Relaxed crystal structures

PtAu2MoO6 (Cmmm), relaxed in r2SCAN:
{"group": "Cmmm", "cell": {"a": 6.188, "b": 7.461, "c": 5.398}, "sites": [["Pt", "2a", 0, 0, 0], ["Au", "4f", 0.25, 0.25, 0.5], ["Mo", "2b", 0.5, 0, 0], ["O", "4i", 0, 0.2581, 0], ["O", "8o", 0.245, 0, 0.2508]]}

PtAu2MoO6 (P21/m), relaxed in r2SCAN:
{"group": "P2_1/m", "cell": {"a": 7.266, "b": 6.209, "c": 7.926, "beta": 114.63}, "sites": [["Pt", "2a", 0, 0, 0], ["Au", "2e", 0.2922, 0.25, 0.8096], ["Au", "2e", 0.6831, 0.25, 0.1701], ["Mo", "2e", 0.3124, 0.25, 0.3669], ["O", "2e", 0.1801, 0.25, 1.0049], ["O", "2e", 0.8214, 0.25, -0.0014], ["O", "4f", 0.1567, 0.015, 0.2755], ["O", "2e", 0.5407, 0.25, 0.3384], ["O", "2e", 0.3911, 0.25, 0.6084]]}

PtAu2MoO6 (C2/c), relaxed in r2SCAN:
{"group": "C2/c", "cell": {"a": 5.393, "b": 8.971, "c": 12.643, "beta": 102.66}, "sites": [["Pt", "4e", 0, 0.0187, 0.25], ["Mo", "4e", 0, 0.3648, 0.25], ["Au", "8f", 0.0195, 0.1635, 0.5022], ["O", "8f", 0.9286, 0.1918, 0.3399], ["O", "8f", 0.8539, 0.8646, 0.3365], ["O", "8f", 0.3599, 0.9965, 0.3303]]}

PtAu2MoO6 (P21/m), no spin, relaxed in r2SCAN:
{"group": "P2_1/m", "cell": {"a": 5.258, "b": 12.586, "c": 18.271, "beta": 102.56}, "sites": [["Pt", "2a", 0, 0, 0], ["Pt", "2e", -0.0001, 0.25, 0.0005], ["Pt", "4f", 0.5, 0.1247, 0], ["O", "4f", 0.3777, 0.0002, 0.0536], ["O", "2e", 0.3795, 0.25, 0.0542], ["O", "2e", 0.6223, 0.25, 0.9462], ["O", "4f", 0.8776, 0.1247, 0.054], ["O", "4f", 0.8786, 0.6255, 0.0536], ["Mo", "4f", 0.6106, -0.0103, 0.2723], ["Au", "2e", -0.0528, 0.25, 0.2982], ["Au", "2e", 0.4157, 0.25, 0.2121], ["Au", "2e", 0.739, 0.75, 0.2015], ["Au", "2e", 0.3029, 0.75, 0.2896], ["O", "4f", -0.072, 0.0838, 0.3028], ["O", "4f", 0.45, 0.094, 0.2154], ["O", "4f", 0.6956, 0.9085, 0.2027], ["O", "4f", 0.3291, 0.9144, 0.2943], ["Mo", "4f", 0.1851, 0.0103, 0.3898], ["Au", "2e", 0.4987, 0.25, 0.3753], ["Au", "2e", 0.065, 0.25, 0.4659], ["Au", "2e", 0.3788, 0.75, 0.4547], ["Au", "2e", -0.1489, 0.75, 0.3663], ["O", "4f", 0.4665, 0.0836, 0.3669], ["O", "4f", 0.0964, 0.0899, 0.459], ["O", "4f", 0.3458, 0.9066, 0.4472], ["O", "4f", -0.1321, 0.917, 0.3585]]}

PtAu2MoO6 (P2/c), relaxed in r2SCAN:
{"group": "P2/c", "cell": {"a": 6.644, "b": 8.824, "c": 5.332, "beta": 108.82}, "sites": [["Pt", "2e", 0, 0.0849, 0.25], ["Mo", "2e", 0, 0.7196, 0.25], ["Au", "2f", 0.5, 0.2342, 0.25], ["Au", "2f", 0.5, 0.5929, 0.25], ["O", "4g", 0.1519, 0.9134, 0.1436], ["O", "4g", 0.1725, 0.2382, 0.1176], ["O", "4g", 0.1925, 0.5981, 0.1995]]}

PtAu2MoO6 (C2/c), relaxed in r2SCAN:
{"group": "C2/c", "cell": {"a": 13.225, "b": 9.35, "c": 5.307, "beta": 109.66}, "sites": [["Pt", "4e", 0, 0.0803, 0.25], ["Mo", "4e", 0, 0.7316, 0.25], ["Au", "8f", 0.2436, 0.1749, 0.2386], ["O", "8f", 0.0764, 0.9177, 0.1485], ["O", "8f", 0.085, 0.2272, 0.126], ["O", "8f", 0.1022, 0.625, 0.2038]]}

PtAu2MoO6 (C2/c), no spin, relaxed in r2SCAN:
{"group": "C2/c", "cell": {"a": 6.65, "b": 18.218, "c": 5.348, "beta": 109.67}, "sites": [["Pt", "4e", 0, 0.0412, 0.25], ["Mo", "4e", 0, 0.8646, 0.25], ["Au", "4e", 0, 0.6128, 0.25], ["Au", "4e", 0, 0.3075, 0.25], ["O", "8f", 0.1518, 0.9579, 0.1459], ["O", "8f", 0.1717, 0.116, 0.1219], ["O", "8f", 0.1957, 0.8053, 0.21]]}

PtAu2MoO6 (Cmc21), relaxed in r2SCAN:
{"group": "Cmc2_1", "cell": {"a": 16.812, "b": 11.971, "c": 5.172}, "sites": [["Pt", "8b", 0.1827, 0.067, 0.25], ["Mo", "8b", 0.1823, 0.3283, 0.2767], ["Au", "4a", 0, 0.0562, 0.5697], ["Au", "4a", 0, 0.1881, 0.0882], ["Au", "4a", 0, 0.3156, 0.5839], ["Au", "4a", 0, 0.4331, 0.0669], ["O", "8b", 0.1216, 0.0561, 0.5754], ["O", "8b", 0.1237, 0.1956, 0.1129], ["O", "8b", 0.1202, 0.3251, 0.5508], ["O", "8b", 0.1207, 0.4166, 0.0859], ["O", "8b", 0.2438, 0.0646, 0.9084], ["O", "8b", 0.2432, 0.1945, 0.4154]]}

PtAu2MoO6 (Pca21), no spin, relaxed in r2SCAN:
{"group": "Pca2_1", "cell": {"a": 12.033, "b": 8.387, "c": 5.207}, "sites": [["Pt", "4a", 0.3165, 0.1343, 0.25], ["Mo", "4a", 0.5781, 0.1352, 0.2805], ["Au", "4a", 0.3124, 0.5022, 0.564], ["Au", "4a", 0.4355, 0.4927, 0.0819], ["O", "4a", 0.303, 0.259, 0.5703], ["O", "4a", 0.445, 0.2502, 0.1155], ["O", "4a", 0.5768, 0.2662, 0.543], ["O", "4a", 0.6621, 0.2576, 0.0814], ["O", "4a", 0.3152, 0.0127, 0.9089], ["O", "4a", 0.4444, 0.0158, 0.4157]]}

PtAu2MoO6 (Pbcm), relaxed in r2SCAN:
{"group": "Pbcm", "cell": {"a": 8.831, "b": 5.294, "c": 12.628}, "sites": [["Pt", "4c", 0.0854, 0.25, 0], ["Mo", "4c", 0.7193, 0.25, 0], ["Au", "4d", 0.2366, 0.0656, 0.25], ["Au", "4d", 0.5913, 0.0732, 0.25], ["O", "8e", 0.9136, 0.0839, 0.0758], ["O", "8e", 0.2391, 0.0501, 0.0868], ["O", "8e", 0.599, 0.1102, 0.0941]]}

PtAu2MoO6 (Pbca), relaxed in r2SCAN:
{"group": "Pbca", "cell": {"a": 16.796, "b": 12.027, "c": 5.183}, "sites": [["Pt", "8c", 0.1824, 0.3167, 0.941], ["Mo", "8c", 0.1818, 0.5779, 0.9762], ["Au", "8c", 0.9987, 0.3135, 0.2552], ["Au", "8c", 0.005, 0.4351, 0.7489], ["O", "8c", 0.1202, 0.3039, 0.264], ["O", "8c", 0.1256, 0.4457, 0.8025], ["O", "8c", 0.1169, 0.5769, 0.2414], ["O", "8c", 0.1211, 0.662, 0.7746], ["O", "8c", 0.2437, 0.3147, 0.6003], ["O", "8c", 0.2414, 0.4446, 0.1055]]}

PtAu2MoO6 (P2/c), relaxed in r2SCAN:
{"group": "P2/c", "cell": {"a": 6.625, "b": 17.959, "c": 5.314, "beta": 108.17}, "sites": [["Pt", "2e", 0, 0.0435, 0.25], ["Pt", "2e", 0, 0.8714, 0.25], ["Mo", "2e", 0, 0.2246, 0.25], ["Mo", "2e", 0, 0.5571, 0.25], ["Au", "2f", 0.5, 0.7972, 0.25], ["Au", "2f", 0.5, 0.2878, 0.25], ["Au", "2f", 0.5, 0.4626, 0.25], ["Au", "2f", 0.5, 0.6266, 0.25], ["O", "4g", 0.1551, 0.9564, 0.1426], ["O", "4g", 0.1484, 0.1295, 0.1433], ["O", "4g", 0.1723, 0.7959, 0.1181], ["O", "4g", 0.1925, 0.2846, 0.1988], ["O", "4g", 0.1688, 0.4701, 0.1052], ["O", "4g", 0.1894, 0.6206, 0.2081]]}

PtAu2MoO6 (C2), relaxed in r2SCAN:
{"group": "C2", "cell": {"a": 25.837, "b": 5.355, "c": 9.024, "beta": 102.95}, "sites": [["Pt", "4c", 0.1294, 0, 0.5064], ["Pt", "4c", 0.1297, 0.4993, 0.6757], ["Au", "2a", 0, 0.1267, 0], ["Au", "2a", 0, 0.6267, 0], ["Au", "4c", 0.2472, 0.8262, 0.4118], ["Au", "4c", 0.2476, 0.3489, 0.9191], ["Au", "4c", 0.2483, 0.3413, 0.2553], ["Mo", "4c", 0.118, 0.5042, 0.3003], ["Mo", "4c", 0.1204, 0.0027, 0.8688], ["O", "4c", 0.0691, 0.6329, 0.1539], ["O", "4c", 0.0728, 0.1323, 0.9572], ["O", "4c", 0.0881, 0.2079, 0.337], ["O", "4c", 0.0897, 0.7066, 0.7968], ["O", "4c", 0.0924, 0.1682, 0.6561], ["O", "4c", 0.0918, 0.6695, 0.4802], ["O", "4c", 0.1656, 0.8077, 0.3685], ["O", "4c", 0.1674, 0.3071, 0.8575], ["O", "4c", 0.1691, 0.3946, 0.2157], ["O", "4c", 0.1697, 0.3302, 0.5357], ["O", "4c", 0.1698, 0.8281, 0.697], ["O", "4c", 0.1733, 0.8981, 0.0156]]}

Cu2PtMoO6 (C2), no spin, relaxed in r2SCAN:
{"group": "C2", "cell": {"a": 24.108, "b": 5.291, "c": 8.914, "beta": 103.61}, "sites": [["Pt", "4c", 0.1294, 0, 0.5031], ["Pt", "4c", 0.1296, 0.4991, 0.6746], ["Cu", "2a", 0, 0.1401, 0], ["Cu", "2a", 0, 0.64, 0], ["Cu", "4c", 0.2476, 0.8202, 0.4123], ["Cu", "4c", 0.2475, 0.3451, 0.9163], ["Cu", "4c", 0.2491, 0.3445, 0.2574], ["Mo", "4c", 0.1179, 0.5052, 0.2944], ["Mo", "4c", 0.1202, 0.0029, 0.8702], ["O", "4c", 0.0655, 0.6344, 0.1446], ["O", "4c", 0.0685, 0.1333, 0.9558], ["O", "4c", 0.0851, 0.2053, 0.3282], ["O", "4c", 0.0862, 0.7036, 0.7966], ["O", "4c", 0.0891, 0.167, 0.6524], ["O", "4c", 0.0887, 0.668, 0.4749], ["O", "4c", 0.1697, 0.8066, 0.3672], ["O", "4c", 0.1706, 0.3066, 0.8601], ["O", "4c", 0.1736, 0.3925, 0.2133], ["O", "4c", 0.1735, 0.3307, 0.5351], ["O", "4c", 0.1729, 0.8305, 0.6984], ["O", "4c", 0.1772, 0.8946, 0.0201]]}

Cu2PtMoO6 (P2/c), no spin, relaxed in r2SCAN:
{"group": "P2/c", "cell": {"a": 6.251, "b": 8.665, "c": 5.319, "beta": 110.57}, "sites": [["Pt", "2e", 0, 0.0865, 0.25], ["Mo", "2e", 0, 0.7135, 0.25], ["Cu", "2f", 0.5, 0.2433, 0.25], ["Cu", "2f", 0.5, 0.5666, 0.25], ["O", "4g", 0.1645, 0.9122, 0.1505], ["O", "4g", 0.1853, 0.243, 0.1239], ["O", "4g", 0.2071, 0.5905, 0.2055]]}
